Relaxed point defects in NaSi2P3 (C2/c)

Each is one defect in a periodic cell, named by the atoms that it adds and removes. Nearby atoms may have rearranged, and its site needn't be the most stable one. Unless it was free, the lattice is the bulk crystal's, which may come from another functional.

P in place of one Na atom (Na15P49Si32, charge +1, atomic moments summing to 0.5 μB), loosely relaxed in r2SCAN:
96
Lattice="0 -10.0603 0 -10.1967 0 0.0058 2.5601 0 -19.6139" pbc="T T T"
P -1.92 -8.033 -18.586
P -4.538 -5.588 -18.565
P -7.054 -3.045 -18.573
P 0.573 -0.539 -18.571
Na -6.662 -7.841 -18.298
Na 0.335 -5.958 -18.34
Na -1.543 -2.769 -18.307
Na -4.787 -0.962 -18.325
Si -0.689 -9.315 -17.261
Si -3.201 -6.787 -17.263
Si -5.797 -4.309 -17.254
Si 1.88 -1.767 -17.268
P -1.876 -5.416 -16.063
P -6.978 -0.41 -16.078
P -4.534 -8.123 -16.043
P 0.629 -7.941 -16.04
P -7.112 -5.628 -16.002
P 0.547 -3.078 -16.016
P -4.485 -2.938 -16.033
P -2.014 -0.597 -16.038
Si -3.21 -9.316 -14.656
Si 1.886 -9.273 -14.707
Si -3.225 -4.249 -14.676
Si -5.829 -1.745 -14.651
Si -5.704 -6.773 -14.649
Si -0.728 -6.759 -14.634
Si 1.88 -4.268 -14.647
Si -0.638 -1.715 -14.64
P -1.872 -8.144 -13.265
P -7.1 -7.955 -13.315
P -4.537 -5.412 -13.257
P -2.071 -2.863 -13.297
P -4.434 -0.592 -13.297
P 0.528 -0.318 -13.283
P 0.661 -5.557 -13.234
P -6.992 -3.102 -13.228
Si -5.758 -9.291 -12.085
Si -3.212 -6.794 -12.067
Si -0.774 -4.224 -12.081
Si -8.286 -1.645 -12.112
Na 0.288 -7.898 -11.219
Na -6.742 -5.91 -11.184
Na -4.671 -2.72 -11.192
P -4.587 -7.955 -10.782
P -1.869 -5.601 -10.755
P -7.008 -0.494 -10.752
P 0.448 -2.748 -10.723
P -0.959 -1.013 -10.544
P -0.789 -9.575 -8.897
P -8.254 -7.03 -8.878
P -5.696 -4.54 -8.846
P -3.235 -1.985 -8.835
Na -5.576 -9.456 -8.468
Na -3.353 -6.726 -8.501
Na -7.72 -2.299 -8.54
Na -0.433 -4.618 -8.414
Si 0.756 -8.378 -7.613
Si -6.985 -5.79 -7.547
Si -4.436 -3.31 -7.51
Si -1.994 -0.788 -7.486
P -0.7 -7.049 -6.473
P -8.152 -9.752 -6.409
P -0.57 -2.126 -6.364
P -3.27 -9.453 -6.295
P -5.658 -7.142 -6.331
P -3.105 -4.661 -6.323
P -8.311 -4.444 -6.327
P -5.771 -1.973 -6.297
Si 0.632 -5.837 -5.06
Si -7.035 -8.352 -5.004
Si -1.858 -8.298 -4.961
Si -1.93 -3.292 -4.971
Si -9.535 -0.79 -4.982
Si -4.451 -5.816 -4.923
Si -6.962 -3.29 -4.896
Si -4.444 -0.764 -4.933
P -8.232 -6.993 -3.656
P -0.522 -4.475 -3.666
P -0.667 -9.657 -3.601
P -5.659 -9.461 -3.597
P -3.191 -7.116 -3.557
P -8.329 -2.077 -3.552
P -3.099 -1.944 -3.566
P -5.779 -4.647 -3.511
Si -9.545 -8.296 -2.376
Si -1.85 -5.74 -2.368
Si -6.979 -0.718 -2.351
Si -4.44 -3.265 -2.338
Na -2.871 -9.079 -1.251
Na -6.155 -7.255 -1.265
Na -0.95 -2.153 -1.298
Na -8.004 -4.07 -1.242
P -8.23 -9.486 -1.051
P -0.604 -7.026 -1.065
P -3.054 -4.419 -1.051
P -5.734 -2.002 -1.042

P in place of one Na atom (Na15P49Si32, charge -1, atomic moments summing to 0.4 μB), loosely relaxed in r2SCAN:
96
Lattice="0 -10.0603 0 -10.1967 0 0.0058 2.5601 0 -19.6139" pbc="T T T"
P -1.855 -8.128 -18.629
P -4.425 -5.624 -18.627
P -6.921 -3.072 -18.624
P 0.623 -0.643 -18.648
Na -6.656 -7.774 -18.323
Na -1.609 -2.811 -18.295
Na 0.339 -5.93 -18.238
Na -4.725 -0.86 -18.217
Si -0.644 -9.455 -17.321
Si -3.17 -6.909 -17.318
Si -5.731 -4.406 -17.306
Si 1.927 -1.871 -17.334
P -4.557 -8.27 -16.192
P 0.594 -3.242 -16.156
P 0.685 -8.116 -16.096
P -7.076 -5.742 -16.095
P -4.404 -3.091 -16.061
P -1.988 -0.724 -16.102
P -6.95 -0.559 -16.08
P -1.837 -5.633 -16.034
Si -3.238 -9.429 -14.743
Si 1.897 -9.438 -14.717
Si -0.68 -7.017 -14.663
Si -5.695 -6.937 -14.748
Si -3.19 -4.432 -14.691
Si 1.89 -4.423 -14.716
Si -5.8 -1.935 -14.699
Si -0.59 -1.906 -14.746
P -7.079 -8.085 -13.368
P -4.423 -0.734 -13.391
P -1.793 -8.411 -13.276
P 0.707 -5.878 -13.286
P -4.518 -5.621 -13.312
P -6.964 -3.278 -13.311
P -1.959 -3.083 -13.345
P 0.55 -0.547 -13.348
Si -5.749 -9.459 -12.154
Si -3.212 -7.054 -12.185
Si -0.55 -4.389 -12.17
Si -8.302 -1.891 -12.143
P 0.033 -7.293 -11.392
Na -6.941 -6 -11.15
Na -1.457 -0.714 -11.12
Na -4.822 -2.663 -11.031
P -1.596 -5.983 -10.899
P -4.52 -8.198 -10.826
P 0.605 -3.092 -10.816
P -6.978 -0.684 -10.845
P -0.738 -9.302 -8.79
P -8.319 -6.789 -8.752
P -5.714 -4.423 -8.767
P -3.018 -2.028 -8.78
Na -6.325 -8.95 -8.669
Na -7.865 -2.254 -8.553
Na -3.037 -7.212 -8.478
Na -0.728 -4.312 -8.461
Si 0.633 -8.129 -7.514
Si -4.409 -3.166 -7.49
Si -1.886 -0.613 -7.488
Si -6.995 -5.643 -7.419
P -8.22 -9.509 -6.319
P -3.245 -9.35 -6.263
P -0.691 -6.8 -6.278
P -3.102 -4.512 -6.258
P -0.565 -1.979 -6.27
P -5.762 -1.79 -6.304
P -5.65 -7.004 -6.239
P -8.314 -4.275 -6.225
Si -7.051 -8.18 -4.906
Si -1.859 -8.169 -4.905
Si -4.432 -5.683 -4.865
Si -9.547 -5.63 -4.881
Si -6.927 -3.116 -4.883
Si -1.938 -3.14 -4.885
Si -9.529 -0.644 -4.918
Si -4.461 -0.607 -4.892
P -0.667 -9.525 -3.534
P -5.684 -9.339 -3.522
P -3.209 -7.008 -3.495
P -8.228 -6.839 -3.5
P -5.776 -4.489 -3.495
P -0.566 -4.305 -3.503
P -8.303 -1.947 -3.524
P -3.136 -1.795 -3.496
Si -9.561 -8.185 -2.286
Si -1.89 -5.651 -2.281
Si -4.456 -3.148 -2.276
Si -6.996 -0.613 -2.279
Na -2.856 -9.132 -1.302
Na -6.073 -7.272 -1.263
Na -7.954 -4.098 -1.302
Na -0.939 -2.232 -1.271
P -8.261 -9.41 -0.972
P -0.663 -6.956 -0.979
P -3.142 -4.373 -0.973
P -5.769 -1.917 -0.974

Na in place of one P atom (Na17P47Si32, charge +2), relaxed in r2SCAN:
96
Lattice="0 -10.0603 0 -10.1967 0 0.0058 2.5601 0 -19.6139" pbc="T T T"
P -1.821 -8.116 -18.577
P -4.431 -5.669 -18.606
P -6.943 -3.116 -18.576
P 0.655 -0.645 -18.607
Na -6.669 -7.77 -18.382
Na 0.299 -5.926 -18.353
Na -1.586 -2.765 -18.39
Na -4.826 -0.923 -18.354
Si -0.601 -9.445 -17.291
Si -3.154 -6.903 -17.283
Si -5.706 -4.433 -17.289
Si 1.94 -1.878 -17.289
P -4.504 -8.262 -16.081
P -7.025 -5.781 -16.053
P 0.601 -3.239 -16.089
P -1.942 -0.74 -16.086
P 0.745 -8.128 -16.037
P -1.837 -5.571 -16.03
P -4.389 -3.11 -16.023
P -6.944 -0.563 -16.015
Si -3.171 -9.471 -14.726
Si -0.645 -6.955 -14.706
Si -5.67 -6.939 -14.652
Si -8.261 -4.442 -14.719
Si -5.772 -1.948 -14.683
Si -0.582 -1.897 -14.696
Si -8.267 -9.451 -14.616
Si -3.175 -4.419 -14.625
P -4.38 -0.773 -13.353
P -1.799 -8.322 -13.335
P 0.747 -5.779 -13.333
P -6.933 -3.32 -13.278
P -1.964 -3.023 -13.281
P -7.038 -8.104 -13.243
P -4.498 -5.61 -13.218
P 0.548 -0.563 -13.241
Si -0.647 -4.453 -12.207
Si -8.236 -1.903 -12.162
Si -5.695 -9.524 -12.105
Si -3.101 -6.992 -12.112
Na 0.526 -8.061 -11.197
Na -4.667 -2.944 -11.163
Na -2.144 -0.427 -11.161
P -4.233 -8.424 -10.795
P -1.746 -5.749 -10.798
P -6.924 -0.79 -10.764
Na -6.019 -6.346 -10.732
Na -8.461 -4.478 -10.314
P -3.13 -1.931 -8.854
P -0.562 -9.51 -8.842
P -8.21 -6.932 -8.841
P -5.942 -4.234 -8.831
Na -2.797 -7.293 -8.502
Na -5.884 -9.258 -8.392
Na -1.246 -4.207 -8.379
Na -8.347 -1.544 -8.272
Si -4.517 -3.075 -7.551
Si 0.626 -8.146 -7.547
Si -7.04 -5.615 -7.483
Si -1.925 -0.62 -7.527
P -0.727 -6.765 -6.389
P -5.837 -1.706 -6.362
P -8.249 -9.458 -6.298
P -3.261 -9.302 -6.337
P -5.693 -6.979 -6.309
P -3.209 -4.462 -6.347
P -8.398 -4.253 -6.329
P -0.614 -1.954 -6.295
Si -1.89 -8.114 -4.974
Si 0.595 -5.598 -4.96
Si -7 -3.077 -4.969
Si -4.49 -0.564 -4.952
Si -7.079 -8.114 -4.915
Si -4.502 -5.637 -4.934
Si -2.022 -3.117 -4.949
Si 0.6 -0.594 -4.931
P -0.738 -9.465 -3.569
P -5.699 -9.294 -3.567
P -3.257 -6.964 -3.585
P -5.841 -4.44 -3.576
P -0.638 -4.28 -3.596
P -8.357 -1.923 -3.573
P -3.175 -1.758 -3.555
P -8.279 -6.771 -3.543
Si -9.602 -8.136 -2.335
Si -1.938 -5.622 -2.347
Si -4.51 -3.111 -2.346
Si -7.026 -0.581 -2.345
Na -2.852 -9.123 -1.316
Na -6.048 -7.277 -1.277
Na -7.935 -4.084 -1.314
Na -0.964 -2.248 -1.294
P -8.289 -9.372 -1.04
P -0.701 -6.904 -1.029
P -3.214 -4.36 -1.047
P -5.796 -1.872 -1.03

Na in place of one P atom (Na17P47Si32, charge +1, atomic moments summing to 0.5 μB), relaxed in r2SCAN:
96
Lattice="0 -10.0603 0 -10.1967 0 0.0058 2.5601 0 -19.6139" pbc="T T T"
P -1.83 -8.144 -18.574
P -4.476 -5.704 -18.607
P -6.96 -3.127 -18.572
P 0.637 -0.681 -18.604
Na -6.709 -7.804 -18.317
Na 0.301 -5.935 -18.308
Na -1.6 -2.779 -18.32
Na -4.839 -0.923 -18.311
Si -0.598 -9.465 -17.28
Si -3.158 -6.91 -17.289
Si -5.719 -4.438 -17.279
Si 1.933 -1.89 -17.269
P -4.501 -8.268 -16.096
P 0.753 -8.138 -16.057
P -1.837 -5.569 -16.062
P -1.917 -0.756 -16.054
P -7.044 -5.76 -16.027
P 0.611 -3.237 -16.036
P -4.387 -3.109 -16.048
P -6.944 -0.562 -16.022
Si -3.163 -9.471 -14.735
Si -5.667 -6.935 -14.669
Si -0.629 -6.941 -14.727
Si -5.772 -1.956 -14.686
Si -8.268 -9.454 -14.607
Si -8.253 -4.43 -14.648
Si -3.16 -4.407 -14.642
Si -0.561 -1.893 -14.629
P -1.794 -8.312 -13.366
P -4.37 -0.767 -13.375
P -7.019 -8.098 -13.258
P 0.71 -5.778 -13.321
P -1.958 -3.06 -13.267
P -4.492 -5.611 -13.249
P -6.921 -3.274 -13.248
P 0.593 -0.556 -13.201
Si -5.666 -9.509 -12.118
Si -3.101 -6.993 -12.131
Si -0.629 -4.438 -12.093
Si -8.235 -1.908 -12.021
Na 0.507 -8.03 -11.24
Na -4.663 -2.936 -11.205
Na -2.116 -0.459 -11.237
P -4.207 -8.426 -10.831
Na -6.034 -6.356 -10.79
P -1.819 -5.783 -10.8
P -6.857 -0.711 -10.759
Na -8.457 -4.435 -10.348
P -3.151 -1.903 -8.855
P -0.564 -9.508 -8.847
P -8.222 -6.917 -8.846
P -5.928 -4.247 -8.838
Na -2.789 -7.314 -8.554
Na -1.287 -4.197 -8.488
Na -5.854 -9.241 -8.449
Na -8.344 -1.504 -8.393
Si 0.625 -8.143 -7.554
Si -4.519 -3.073 -7.558
Si -7.043 -5.61 -7.491
Si -1.925 -0.616 -7.53
P -0.733 -6.764 -6.394
P -3.203 -4.458 -6.354
P -5.842 -1.707 -6.365
P -8.245 -9.461 -6.312
P -3.261 -9.301 -6.334
P -5.699 -6.977 -6.312
P -8.399 -4.252 -6.325
P -0.614 -1.956 -6.302
Si -1.887 -8.113 -4.974
Si 0.591 -5.602 -4.963
Si -7 -3.076 -4.968
Si -2.022 -3.116 -4.952
Si -4.494 -0.567 -4.953
Si -7.082 -8.117 -4.921
Si -4.501 -5.634 -4.942
Si 0.602 -0.594 -4.942
P -0.737 -9.469 -3.572
P -5.705 -9.297 -3.568
P -3.26 -6.964 -3.59
P -5.84 -4.441 -3.577
P -0.643 -4.283 -3.596
P -8.361 -1.921 -3.574
P -3.177 -1.759 -3.553
P -8.28 -6.773 -3.545
Si -9.603 -8.137 -2.335
Si -1.944 -5.626 -2.344
Si -4.513 -3.111 -2.34
Si -7.03 -0.584 -2.34
Na -2.836 -9.12 -1.282
Na -7.925 -4.08 -1.28
Na -0.974 -2.27 -1.261
Na -6.046 -7.288 -1.247
P -8.291 -9.371 -1.036
P -0.701 -6.905 -1.027
P -3.219 -4.364 -1.04
P -5.796 -1.871 -1.022

Si in place of one P atom (Na16P47Si33, charge -1), relaxed in r2SCAN:
96
Lattice="0 -10.0603 0 -10.1967 0 0.0058 2.5601 0 -19.6139" pbc="T T T"
P -1.845 -8.14 -18.638
P -4.485 -5.719 -18.627
P -6.933 -3.103 -18.633
P 0.666 -0.639 -18.631
Na 0.359 -5.933 -18.255
Na -1.59 -2.824 -18.273
Na -6.72 -7.908 -18.226
Na -4.72 -0.88 -18.214
Si -0.617 -9.443 -17.324
Si -3.153 -6.92 -17.316
Si -5.715 -4.414 -17.319
Si 1.972 -1.869 -17.319
P -4.455 -8.269 -16.089
P 0.695 -8.093 -16.091
P -7.031 -5.739 -16.074
P -1.825 -5.566 -16.114
P 0.633 -3.237 -16.138
P -4.416 -3.064 -16.089
P -1.943 -0.709 -16.105
P -6.915 -0.565 -16.057
Si -0.566 -1.895 -14.756
Si -3.148 -9.475 -14.662
Si -8.26 -9.41 -14.715
Si -5.652 -6.915 -14.71
Si -0.666 -6.917 -14.699
Si -8.26 -4.414 -14.704
Si -3.17 -4.384 -14.742
Si -5.728 -1.905 -14.627
P -7.064 -8.054 -13.35
P 0.737 -5.759 -13.356
P -1.934 -3.067 -13.384
P 0.57 -0.528 -13.362
P -1.825 -8.252 -13.303
P -4.497 -5.532 -13.334
P -6.967 -3.251 -13.28
Si -4.281 -0.795 -13.179
Si -0.609 -4.416 -12.153
Si -5.725 -9.407 -12.113
Si -3.186 -6.894 -12.112
Si -8.311 -1.854 -12.116
Na 0.484 -8.028 -11.195
Na -6.824 -5.8 -11.21
Na -1.702 -0.924 -11.2
Na -4.927 -2.704 -10.999
P -4.643 -7.937 -10.81
P -1.776 -5.754 -10.835
P 0.559 -3.075 -10.834
P -7.154 -0.493 -10.807
P -0.712 -9.399 -8.806
P -8.219 -6.989 -8.794
P -5.787 -4.367 -8.781
P -3.149 -1.942 -8.78
Na -2.883 -7.264 -8.601
Na -0.997 -4.108 -8.577
Na -7.982 -2.208 -8.57
Na -5.996 -9.16 -8.529
Si 0.631 -8.191 -7.518
Si -7.026 -5.665 -7.487
Si -4.465 -3.159 -7.482
Si -1.927 -0.629 -7.485
P -8.232 -9.552 -6.309
P -3.259 -9.34 -6.265
P -5.688 -7.017 -6.268
P -0.702 -6.82 -6.321
P -3.131 -4.522 -6.293
P -8.357 -4.312 -6.267
P -0.592 -1.988 -6.272
P -5.802 -1.79 -6.298
Si -7.079 -8.191 -4.916
Si -1.862 -8.168 -4.917
Si -4.461 -5.692 -4.897
Si 0.621 -5.651 -4.912
Si -1.974 -3.158 -4.907
Si -6.964 -3.146 -4.907
Si 0.639 -0.658 -4.908
Si -4.474 -0.619 -4.897
P -0.695 -9.528 -3.525
P -5.702 -9.345 -3.535
P -3.227 -7.013 -3.523
P -8.247 -6.84 -3.516
P -5.794 -4.501 -3.513
P -0.595 -4.319 -3.537
P -8.33 -1.981 -3.522
P -3.144 -1.807 -3.507
Si -9.569 -8.187 -2.29
Si -1.905 -5.662 -2.296
Si -4.472 -3.155 -2.292
Si -7.009 -0.63 -2.293
Na -2.825 -9.124 -1.275
Na -6.069 -7.292 -1.263
Na -7.907 -4.09 -1.257
Na -0.953 -2.262 -1.263
P -8.267 -9.42 -0.983
P -0.661 -6.945 -0.984
P -3.164 -4.387 -0.988
P -5.761 -1.912 -0.982

Si in place of one Na atom (Na15P48Si33, charge +3), loosely relaxed in r2SCAN:
96
Lattice="0 -10.0603 0 -10.1967 0 0.0058 2.5601 0 -19.6139" pbc="T T T"
P -1.978 -8.031 -18.568
P -7.071 -3.003 -18.568
P -4.632 -5.614 -18.521
P 0.478 -0.564 -18.535
Na -6.748 -7.855 -18.299
Na 0.285 -5.964 -18.33
Na -1.592 -2.833 -18.315
Na -4.729 -0.869 -18.237
Si 1.823 -1.78 -17.254
Si -0.78 -9.33 -17.234
Si -3.273 -6.811 -17.237
Si -5.885 -4.303 -17.232
P -4.599 -8.169 -16.024
P 0.539 -7.976 -16.001
P -7.229 -5.625 -16.008
P -1.948 -5.441 -16.045
P 0.488 -3.122 -16.023
P -4.577 -2.947 -15.991
P -2.13 -0.593 -16.015
P -7.067 -0.439 -16.016
Si 1.774 -9.322 -14.669
Si -5.817 -6.802 -14.698
Si -3.303 -4.276 -14.677
Si -0.727 -1.756 -14.693
Si -3.299 -9.334 -14.572
Si -0.822 -6.791 -14.608
Si 1.788 -4.291 -14.6
Si -5.92 -1.771 -14.591
P -7.194 -7.968 -13.329
P -4.649 -5.454 -13.309
P -2.124 -2.878 -13.318
P 0.379 -0.388 -13.279
P -1.951 -8.14 -13.186
P 0.564 -5.612 -13.197
P -4.54 -0.625 -13.211
P -7.093 -3.124 -13.146
Si -5.883 -9.283 -12.065
Si -3.35 -6.789 -12.06
Si -0.912 -4.292 -12.097
Si -8.408 -1.63 -12.081
Na 0.569 -8.194 -11.368
Na -4.394 -3.073 -11.372
Na -6.845 -5.806 -11.302
P -4.708 -7.947 -10.765
P -2.23 -5.374 -10.731
P 0.471 -2.994 -10.718
P -7.314 -0.309 -10.727
Si -0.716 -1.828 -9.227
P -0.656 -9.604 -8.898
P -8.092 -7.096 -8.924
P -5.528 -4.574 -8.923
P -2.984 -1.864 -8.909
Na -0.118 -5.239 -8.775
Na -7.433 -2.403 -8.764
Na -5.799 -9.29 -8.502
Na -3.356 -6.841 -8.507
Si 0.882 -8.363 -7.594
Si -6.907 -5.739 -7.6
Si -4.242 -3.365 -7.587
Si -2.006 -0.525 -7.388
P -0.566 -7.027 -6.474
P -0.523 -2 -6.497
P -5.582 -1.906 -6.488
P -8 -9.718 -6.426
P -2.915 -4.702 -6.416
P -8.256 -4.374 -6.411
P -3.306 -9.255 -6.272
P -5.605 -7.072 -6.347
Si -9.445 -5.784 -5.062
Si -1.809 -3.3 -5.052
Si -6.807 -3.234 -5.066
Si -6.942 -8.292 -4.993
Si -1.757 -8.235 -4.965
Si -4.338 -5.764 -4.994
Si -9.388 -0.757 -5.046
Si -4.376 -0.719 -4.972
P -0.583 -9.67 -3.679
P -0.419 -4.423 -3.689
P -8.177 -2.087 -3.685
P -2.984 -1.918 -3.675
P -5.577 -9.435 -3.606
P -3.111 -7.059 -3.599
P -8.144 -6.954 -3.636
P -5.683 -4.58 -3.639
Si -9.492 -8.296 -2.415
Si -1.778 -5.696 -2.403
Si -4.349 -3.231 -2.419
Si -6.918 -0.712 -2.4
Na -2.95 -9.046 -1.222
Na -6.246 -7.299 -1.16
Na -7.901 -3.97 -1.19
Na -0.945 -2.059 -1.247
P -8.241 -9.558 -1.096
P -0.602 -7.065 -1.119
P -2.988 -4.371 -1.103
P -5.621 -1.958 -1.112

Si in place of one Na atom (Na15P48Si33, charge +2, atomic moments summing to 0.5 μB), loosely relaxed in r2SCAN:
96
Lattice="0 -10.0603 0 -10.1967 0 0.0058 2.5601 0 -19.6139" pbc="T T T"
P -1.971 -8.046 -18.613
P -4.622 -5.634 -18.582
P -7.072 -3.025 -18.618
P 0.49 -0.573 -18.592
Na -6.752 -7.908 -18.279
Na 0.328 -5.949 -18.313
Na -1.598 -2.823 -18.314
Na -4.723 -0.87 -18.266
Si -0.764 -9.342 -17.289
Si -3.266 -6.821 -17.291
Si -5.87 -4.324 -17.293
Si 1.832 -1.789 -17.31
P -4.583 -8.169 -16.061
P 0.558 -7.986 -16.066
P -1.941 -5.456 -16.098
P 0.5 -3.126 -16.08
P -4.558 -2.966 -16.061
P -2.107 -0.603 -16.061
P -7.047 -0.445 -16.088
P -7.196 -5.643 -16.044
Si 1.808 -9.316 -14.732
Si -5.789 -6.809 -14.713
Si -0.804 -6.81 -14.671
Si -3.291 -4.285 -14.732
Si 1.8 -4.303 -14.663
Si -5.892 -1.776 -14.661
Si -0.709 -1.765 -14.733
Si -3.285 -9.347 -14.626
P -7.174 -7.98 -13.355
P -2.121 -2.895 -13.376
P 0.418 -0.377 -13.352
P 0.588 -5.642 -13.276
P -4.62 -5.45 -13.329
P -4.515 -0.639 -13.269
P -1.935 -8.158 -13.248
P -7.062 -3.134 -13.237
Si -0.871 -4.305 -12.187
Si -8.39 -1.657 -12.169
Si -5.853 -9.309 -12.103
Si -3.316 -6.806 -12.096
Na 0.539 -8.237 -11.337
Na -6.818 -5.833 -11.265
Na -4.323 -3.034 -11.335
P 0.485 -3.007 -10.873
P -4.682 -7.965 -10.799
P -2.144 -5.421 -10.786
P -7.258 -0.381 -10.785
Si -0.622 -1.903 -9.228
P -0.658 -9.61 -8.867
P -8.113 -7.089 -8.878
P -5.552 -4.54 -8.877
P -2.956 -1.863 -8.87
Na -0.123 -5.121 -8.716
Na -7.528 -2.415 -8.736
Na -5.85 -9.287 -8.498
Na -3.322 -6.831 -8.505
Si 0.848 -8.368 -7.557
Si -6.909 -5.74 -7.556
Si -4.233 -3.339 -7.555
Si -1.944 -0.572 -7.337
P -5.595 -1.884 -6.451
P -0.588 -7.005 -6.437
P -8.269 -4.37 -6.385
P -8.06 -9.712 -6.338
P -3.286 -9.286 -6.25
P -5.608 -7.075 -6.309
P -2.932 -4.658 -6.33
P -0.53 -2.025 -6.319
Si -9.472 -5.754 -5.025
Si -6.84 -3.21 -5.04
Si -6.972 -8.274 -4.948
Si -1.777 -8.225 -4.933
Si -4.364 -5.745 -4.947
Si -1.857 -3.237 -4.933
Si -9.466 -0.73 -4.939
Si -4.394 -0.696 -4.93
P -0.617 -9.608 -3.574
P -5.601 -9.418 -3.563
P -3.13 -7.045 -3.567
P -8.169 -6.92 -3.596
P -5.719 -4.556 -3.605
P -0.454 -4.414 -3.622
P -8.197 -2.062 -3.634
P -3.062 -1.89 -3.563
Si -9.513 -8.242 -2.348
Si -1.806 -5.689 -2.346
Si -4.416 -3.217 -2.344
Si -6.939 -0.696 -2.347
Na -7.988 -4.019 -1.259
Na -0.975 -2.1 -1.273
Na -2.915 -9.023 -1.249
Na -6.202 -7.277 -1.206
P -8.24 -9.508 -1.052
P -3.051 -4.389 -1.053
P -0.592 -6.994 -1.039
P -5.711 -1.98 -1.034

P in place of one Si atom (Na32P97Si63, charge +1), relaxed in r2SCAN:
192
Lattice="10.1967 -10.0603 -0.0058 10.1967 10.0603 -0.0058 -2.5601 0 19.6139" pbc="T T T"
P 13.331 -5.703 1.002
P 10.869 -3.113 1.005
P 8.228 -0.669 1.007
P 18.445 -0.665 0.998
P 5.769 1.925 1.006
P 15.983 1.928 1
P 13.345 4.373 1.005
P 10.88 6.96 1.003
Na 11.114 -7.852 1.267
Na 7.955 -5.94 1.272
Na 6.02 -2.826 1.276
Na 16.216 -2.822 1.274
Na 2.854 -0.919 1.267
Na 13.055 -0.913 1.28
Na 11.121 2.207 1.278
Na 7.956 4.114 1.281
Si 12.101 -4.409 2.312
Si 9.564 -1.875 2.303
Si 6.998 0.628 2.314
Si 17.202 0.618 2.306
Si 4.468 3.158 2.306
Si 14.666 3.151 2.3
Si 12.1 5.655 2.313
Si 9.566 8.179 2.302
P 8.336 -8.077 3.524
P 10.765 -5.754 3.539
P 5.797 -5.554 3.509
P 8.226 -3.234 3.5
P 3.242 -3.048 3.536
P 13.431 -3.05 3.523
P 5.669 -0.726 3.536
P 15.873 -0.721 3.537
P 0.701 -0.523 3.519
P 10.889 -0.52 3.509
P 3.127 1.798 3.512
P 13.332 1.793 3.501
P 8.331 1.979 3.534
P 10.773 4.307 3.535
P 5.792 4.509 3.52
P 8.234 6.826 3.512
Si 9.548 -9.417 4.888
Si 6.953 -6.919 4.899
Si 12.173 -6.896 4.897
Si 4.463 -4.385 4.903
Si 9.554 -4.405 4.899
Si 14.66 -4.365 4.9
Si 1.847 -1.897 4.903
Si 7.065 -1.88 4.9
Si 12.057 -1.879 4.896
Si 17.256 -1.887 4.9
Si 4.471 0.63 4.894
Si 14.655 0.616 4.902
Si 9.559 0.654 4.905
Si 12.159 3.141 4.898
Si 6.962 3.152 4.907
Si 9.557 5.639 4.903
P 10.788 -8.089 6.293
P 8.342 -5.753 6.259
P 13.319 -5.536 6.293
P 10.884 -3.229 6.293
P 5.688 -3.053 6.269
P 15.882 -3.048 6.285
P 3.24 -0.71 6.292
P 13.441 -0.722 6.268
P 8.225 -0.524 6.296
P 18.418 -0.514 6.285
P 5.794 1.79 6.301
P 15.983 1.797 6.298
P 10.785 1.978 6.278
P 8.345 4.309 6.282
P 13.324 4.503 6.286
P 10.893 6.813 6.302
P 1.919 0.629 7.431
Si 7.016 -4.409 7.503
Si 9.553 -1.878 7.503
Si 12.114 0.623 7.495
Si 4.455 3.157 7.468
Si 14.645 3.151 7.5
Si 7.018 5.657 7.505
Si 9.552 8.182 7.465
Na 11.054 -5.845 8.489
Na 2.99 -2.923 8.5
Na 13.068 -2.79 8.528
Na 6.116 -0.962 8.545
Na 16.242 -0.903 8.51
Na 8.01 2.191 8.51
Na 11.163 4.098 8.521
Na 7.933 -7.806 8.553
P 0.755 -0.631 8.734
P 3.066 1.902 8.736
P 5.752 -5.674 8.808
P 8.266 -3.13 8.809
P 10.867 -0.659 8.804
P 13.343 1.922 8.804
P 5.774 4.341 8.809
P 8.248 6.986 8.81
P 9.626 -6.994 10.8
P 12.081 -4.394 10.798
P 4.484 -1.913 10.804
P 14.709 -1.946 10.797
P 17.176 0.647 10.8
P 6.931 0.69 10.803
P 9.586 3.112 10.799
P 12.027 5.73 10.796
Na 6.669 -4.12 11.129
Na 9.844 -2.205 11.118
Na 11.77 0.913 11.111
Na 14.937 2.818 11.112
Na 6.674 5.934 11.136
Na 1.608 0.867 11.184
Na 4.764 2.867 11.164
Na 9.796 7.849 11.175
Si 8.292 -8.19 12.106
Si 10.825 -5.666 12.108
Si 3.183 -3.15 12.104
Si 13.39 -3.163 12.099
Si 5.718 -0.621 12.114
Si 15.921 -0.631 12.106
Si 8.282 1.879 12.101
Si 10.815 4.412 12.106
P 6.954 -6.831 13.302
P 4.509 -4.509 13.307
P 9.496 -4.316 13.328
P 7.052 -1.978 13.323
P 1.858 -1.796 13.315
P 12.051 -1.804 13.295
P -0.587 0.517 13.326
P 9.608 0.52 13.304
P 4.395 0.721 13.342
P 14.594 0.717 13.326
P 1.955 3.046 13.337
P 12.15 3.055 13.316
P 6.956 3.233 13.313
P 4.512 5.547 13.321
P 9.494 5.749 13.343
P 7.053 8.078 13.332
Si 8.28 -5.651 14.697
Si 10.881 -3.152 14.697
Si 5.677 -3.148 14.698
Si 8.28 -0.657 14.7
Si 3.183 -0.617 14.712
Si 13.377 -0.621 14.692
Si 0.581 1.879 14.713
Si 5.782 1.883 14.71
Si 10.775 1.883 14.692
Si 15.979 1.879 14.695
Si 3.18 4.37 14.712
Si 8.279 4.413 14.71
Si 13.378 4.373 14.695
Si 5.678 6.91 14.708
Si 10.882 6.913 14.706
Si 8.278 9.399 14.709
P 9.604 -6.829 16.098
P 12.044 -4.51 16.092
P 7.066 -4.311 16.062
P 9.507 -1.981 16.072
P 4.511 -1.8 16.101
P 14.702 -1.798 16.093
P 6.949 0.518 16.093
P 17.141 0.518 16.088
P 1.969 0.72 16.079
P 12.162 0.719 16.056
P 4.407 3.05 16.086
P 14.604 3.05 16.069
P 9.609 3.23 16.099
P 12.048 5.548 16.089
P 7.065 5.751 16.076
P 9.506 8.079 16.082
Si 8.271 -8.187 17.299
Si 5.739 -5.655 17.289
Si 3.175 -3.157 17.303
Si 13.37 -3.155 17.298
Si 0.641 -0.625 17.3
Si 10.838 -0.624 17.288
Si 8.273 1.874 17.302
Si 5.738 4.406 17.299
Na 9.88 -4.116 18.301
Na 6.724 -2.201 18.3
Na 4.783 0.911 18.304
Na 14.979 0.91 18.296
Na 1.625 2.831 18.302
Na 11.823 2.828 18.298
Na 9.882 5.939 18.299
Na 6.723 7.859 18.301
P 6.958 -6.962 18.599
P 4.505 -4.363 18.6
P 1.862 -1.934 18.605
P 12.059 -1.928 18.599
P -0.595 0.669 18.606
P 9.602 0.666 18.6
P 6.962 3.099 18.604
P 4.502 5.701 18.606
